Relaxed structures: AlSbO4

In AlSbO4, a fraction x of the Al atoms was replaced by Ga. Every composition used one cell of 12 atoms with 2 of these sites, and the atoms and the lattice relaxed.

AlGaSb2O8 (P2), relaxed in PBEsol:
{"group": "P2", "cell": {"a": 4.514, "b": 5.517, "c": 4.991, "beta": 90.22}, "sites": [["Al", "1a", 0, 0.8496, 0], ["Ga", "1b", 0, 0.1524, 0.5], ["O", "2e", 0.2255, 0.8897, 0.3183], ["O", "2e", 0.2273, 0.1027, 0.8308], ["O", "2e", 0.2616, 0.6147, 0.834], ["O", "2e", 0.2683, 0.39, 0.3325], ["Sb", "1c", 0.5, 0.3301, 0], ["Sb", "1d", 0.5, 0.6738, 0.5]]}
